Relaxed structures from a DFT study of the reaction O-H* + Zr(NMe2)4 → O-Zr(NMe2)3* + HNMe2 (first ligand exchange) on hydroxylated α-Al2O3(0001), with 15.3 bridging OH per nm²

They can include metastable forms and reference structures, such as a clean host or a free molecule. Learned potentials proposed many of the starting structures, and made any amorphous part.

A slab (Al49C6H38N3O84Zr), relaxed in r2SCAN+rVV10 with the first 35 atoms held:
181
Lattice="12.5758 0 0 -6.2879 10.891 0 0 0 25" pbc="T T F"
Al 0.001 0 6
Al 8.085 1.556 6
Al 3.594 3.112 6
Al -0.897 4.668 6
Al 7.187 6.224 6
Al 2.696 7.78 6
Al -1.796 9.335 6
O 11.002 0.59 6.137
O 1.299 1.069 6.137
O 3.871 1.453 6.137
O 6.511 2.146 6.137
O 9.383 2.625 6.137
O -0.621 3.009 6.137
O 2.019 3.702 6.137
O 4.892 4.181 6.137
O 7.464 4.565 6.137
O -2.472 5.258 6.137
O 0.401 5.737 6.137
O 2.972 6.121 6.137
O 5.612 6.814 6.137
O -4.091 7.293 6.137
O -1.519 7.677 6.137
O 1.121 8.369 6.137
O 3.994 8.848 6.137
O 6.565 9.233 6.137
O -3.37 9.925 6.137
O -0.498 10.404 6.137
O 2.074 10.789 6.137
Al 5.391 1.038 7.002
Al 0.899 2.594 7.002
Al 8.984 4.149 7.002
Al 4.492 5.705 7.002
Al 0.001 7.261 7.002
Al -4.491 8.817 7.002
Al 3.594 10.373 7.002
Al 2.695 0.521 7.283
Al 10.783 2.076 7.282
Al 6.286 3.632 7.279
Al 1.797 5.185 7.283
Al -2.693 6.742 7.281
Al 5.391 8.298 7.281
Al 0.899 9.852 7.277
O 4.277 0.065 8.28
O 6.79 0.56 8.271
O 9.6 0.932 8.273
O -0.22 1.621 8.285
O 2.295 2.114 8.279
O 5.106 2.488 8.283
O 7.867 3.181 8.274
O 10.38 3.672 8.278
O 0.613 4.043 8.283
O 3.377 4.732 8.281
O 5.893 5.226 8.279
O 8.699 5.6 8.28
O -1.114 6.286 8.284
O 1.399 6.781 8.275
O 4.21 7.156 8.275
O 6.971 7.846 8.279
O -3.092 8.339 8.277
O -0.283 8.713 8.277
O 2.48 9.399 8.277
O 4.993 9.899 8.284
O -4.775 10.269 8.281
Al 8.088 1.56 9.113
Al 2.699 7.775 9.145
Al -1.796 9.333 9.148
Al 0.004 0.005 9.159
Al 3.584 3.109 9.164
Al -0.897 4.658 9.163
Al 7.189 6.225 9.15
Al 5.383 1.046 9.609
Al 0.885 2.599 9.629
Al 8.989 4.153 9.608
Al 4.49 5.703 9.611
Al -0.004 7.251 9.607
Al -4.494 8.822 9.613
Al 3.605 10.371 9.609
O 8.355 0.107 10.442
O 11.164 0.483 10.5
O 1.108 0.965 10.472
O 3.869 1.673 10.464
O 6.711 2.031 10.463
O 9.202 2.518 10.452
O -0.632 3.229 10.484
O 2.209 3.582 10.477
O 4.704 4.072 10.461
O 7.469 4.78 10.473
O -2.291 5.148 10.476
O 0.22 5.628 10.467
O 2.973 6.343 10.461
O 5.8 6.705 10.459
O 8.301 7.191 10.464
O -1.515 7.907 10.463
O 1.304 8.25 10.457
O 3.807 8.738 10.458
O 6.562 9.461 10.463
O -3.184 9.814 10.469
O -0.678 10.309 10.462
Al 0.895 9.838 11.34
Al 2.694 0.523 11.394
Al 6.271 3.631 11.382
Al 1.81 5.176 11.392
Al -2.686 6.745 11.388
Al 5.392 8.302 11.386
Al 10.743 2.06 11.492
Al 8.105 1.541 11.628
Al 12.551 0.03 11.73
Al -0.904 4.686 11.731
Al 7.162 6.249 11.718
Al 2.677 7.795 11.715
Al -1.817 9.362 11.721
Al 3.605 3.123 11.758
H 8.467 3.764 12.52
H 4.809 0.625 12.639
O 2.467 1.997 12.625
O 5.166 2.664 12.556
O 7.731 3.125 12.625
O -2.033 3.589 12.627
O 0.638 4.213 12.572
O 3.181 4.659 12.627
O 6.029 5.118 12.573
H 3.942 5.264 12.646
O 8.7 5.791 12.583
O -1.308 6.22 12.62
O 1.552 6.676 12.609
H -0.547 6.824 12.641
O 4.215 7.332 12.565
O 6.76 7.769 12.626
O -2.926 8.226 12.62
O -0.261 8.916 12.56
O 2.277 9.343 12.587
O 5.124 9.787 12.589
H 3.042 9.947 12.621
O -4.77 10.433 12.57
O -2.214 10.88 12.622
O 7.002 0.483 12.696
O 9.501 1.259 12.726
O -0.422 1.536 12.654
H 0.318 2.166 12.668
H 7.5 8.399 12.655
H 1.206 10.795 13.308
H 1.938 6.389 13.44
H -2.508 7.937 13.436
H 2.851 1.721 13.462
H 5.551 2.648 13.473
H -1.71 3.263 13.474
H 0.808 4.447 13.484
H 6.252 4.855 13.467
H 8.786 6.171 13.458
H 4.4 7.553 13.477
H -0.106 9.155 13.474
H 5.458 9.534 13.452
H -4.607 10.693 13.477
Zr 8.406 1.837 14.437
H 9.62 4.757 14.537
H 3.628 9.491 14.842
H 5.218 0.711 14.942
H 10.491 0.264 14.987
N 6.395 2.445 15.053
H 1.356 8.937 15.208
H 7.144 4.403 15.304
H 4.339 2.158 15.439
C 3.511 10.42 15.419
N 2.135 10.887 15.368
C 5.304 1.626 15.534
H 5.381 4.259 15.482
C 9.9 4.404 15.529
H -1.597 4.599 15.64
N 9.593 2.997 15.683
C 6.344 3.753 15.679
H 0.197 10.185 15.745
C 1.234 9.854 15.811
H 9.386 5.016 16.288
H 3.83 10.225 16.454
H 5.402 1.347 16.596
H 6.462 3.717 16.775
H 1.423 9.574 16.858
C 10.031 2.537 16.989
H -1.453 2.608 17.101
H 9.737 1.502 17.16
H 9.583 3.144 17.79
